Relaxed crystal structures

PrHfSbO6 (P312), relaxed in r2SCAN:
{"group": "P312", "cell": {"a": 5.387, "c": 5.096}, "sites": [["Pr", "1a", 0, 0, 0], ["Hf", "1d", "1/3", "2/3", 0.5], ["Sb", "1f", "2/3", "1/3", 0.5], ["O", "6l", 0.373, 0.0132, 0.2834]]}

Hf2TiO6 (C2/c), relaxed in r2SCAN:
{"group": "C2/c", "cell": {"a": 15.443, "b": 5.079, "c": 5.342, "beta": 102.89}, "sites": [["Hf", "8f", 0.1723, 0.2993, 0.2035], ["Ti", "4e", 0, 0.8279, 0.25], ["O", "8f", 0.2389, 0.0042, 0.4656], ["O", "8f", 0.0931, 0.5583, 0.3457], ["O", "8f", 0.0749, 0.0294, 0.0848]]}

Hf2TiO6 (C2/c), relaxed in r2SCAN:
{"group": "C2/c", "cell": {"a": 14.807, "b": 5.247, "c": 5.039, "beta": 91.5}, "sites": [["Hf", "8f", 0.1696, 0.2824, 0.2438], ["Ti", "4e", 0, 0.8188, 0.25], ["O", "8f", 0.2403, 0.0086, 0.5043], ["O", "8f", 0.0969, 0.6162, 0.3888], ["O", "8f", 0.0668, 0.113, 0.4311]]}

Hf3SnO8 (P-1), relaxed in r2SCAN:
{"group": "P-1", "cell": {"a": 8.53, "b": 5.139, "c": 7.442, "alpha": 85.57, "beta": 89.65, "gamma": 120.62}, "sites": [["Hf", "2i", 0.1238, 0.4047, 0.6692], ["Sn", "2i", 0.1685, 0.4232, 0.1484], ["Hf", "2i", 0.3401, 0.064, 0.3814], ["Hf", "2i", 0.3659, 0.1023, 0.8443], ["O", "2i", 0.0932, 0.0165, 0.2865], ["O", "2i", 0.0958, 0.6777, 0.8473], ["O", "2i", 0.1453, 0.5909, 0.3998], ["O", "2i", 0.2146, 0.2955, 0.9142], ["O", "2i", 0.2821, 0.23, 0.5922], ["O", "2i", 0.3546, 0.8913, 0.105], ["O", "2i", 0.3934, 0.8545, 0.644], ["O", "2i", 0.4184, 0.4652, 0.2198]]}
